Relaxed surfaces of BaCaO2 (I41/amd)

Miller indices refer to the conventional cell with roughly a = 5.1 Å, c = 10.7 Å. A slab's termination, or an adsorbate's site, needn't be the most stable one. Unless it was free, the lattice is the bulk crystal's, which may come from another functional.

A (001) slab (6 Ba, 6 Ca and 12 O atoms), relaxed in r2SCAN with the first 8 atoms held:
24
Lattice="5.2295 0 0 0 5.2295 0 0 0 29.1567" pbc="T T F"
O 0 1.307 13.054
Ba 2.615 1.307 13.29
Ca 0 3.922 13.29
O 2.615 3.922 13.526
O 0 3.922 15.631
Ba 0 1.307 15.867
Ca 2.615 3.922 15.867
O 2.615 1.307 16.103
Ba 0 3.922 7.897
O 2.615 3.922 8.095
Ca 2.615 1.307 8.322
O 0 1.307 8.374
O 2.615 1.307 10.498
Ca 0 1.307 10.692
Ba 2.615 3.922 10.739
O 0 3.922 10.891
O 2.615 3.922 18.265
Ba 0 3.922 18.418
Ca 2.615 1.307 18.464
O 0 1.307 18.659
Ca 0 1.307 20.835
O 2.615 1.307 20.783
O 0 3.922 21.062
Ba 2.615 3.922 21.259
